Relaxed crystal structures

YNi2B2 (C2/c), relaxed in r2SCAN:
{"group": "C2/c", "cell": {"a": 8.372, "b": 5.286, "c": 6.796, "beta": 126.97}, "sites": [["Y", "4e", 0, 0.1181, 0.25], ["Ni", "8f", 0.125, 0.406, 0.7005], ["B", "8f", 0.1708, 0.3258, 0.0265]]}

YSc2Si2 (Pmc21), relaxed in r2SCAN:
{"group": "Pmc2_1", "cell": {"a": 4.099, "b": 7.137, "c": 7.134}, "sites": [["Y", "2b", 0.5, 0.9233, 0.675], ["Sc", "2b", 0.5, 0.5722, 0.3248], ["Sc", "2a", 0, 0.747, -0.001], ["Si", "2a", 0, 0.141, 0.8769], ["Si", "2a", 0, 0.3805, 0.1208]]}

YBe2Si2 (I4/mmm), relaxed in r2SCAN:
{"group": "I4/mmm", "cell": {"a": 3.873, "c": 9.85}, "sites": [["Y", "2a", 0, 0, 0], ["Be", "4d", 0, 0.5, 0.25], ["Si", "4e", 0, 0, 0.3771]]}

YTi2Si2 (I4/mmm), relaxed in r2SCAN:
{"group": "I4/mmm", "cell": {"a": 4.017, "c": 11.485}, "sites": [["Y", "2a", 0, 0, 0], ["Ti", "4d", 0, 0.5, 0.25], ["Si", "4e", 0, 0, 0.3958]]}

YNi2Si2 (P4/nmm), relaxed in r2SCAN:
{"group": "P4/nmm", "origin": 2, "cell": {"a": 3.927, "c": 9.504}, "sites": [["Y", "2c", 0.25, 0.25, 0.7492], ["Ni", "2a", 0.75, 0.25, 0], ["Ni", "2c", 0.25, 0.25, 0.3738], ["Si", "2b", 0.75, 0.25, 0.5], ["Si", "2c", 0.25, 0.25, 0.129]]}
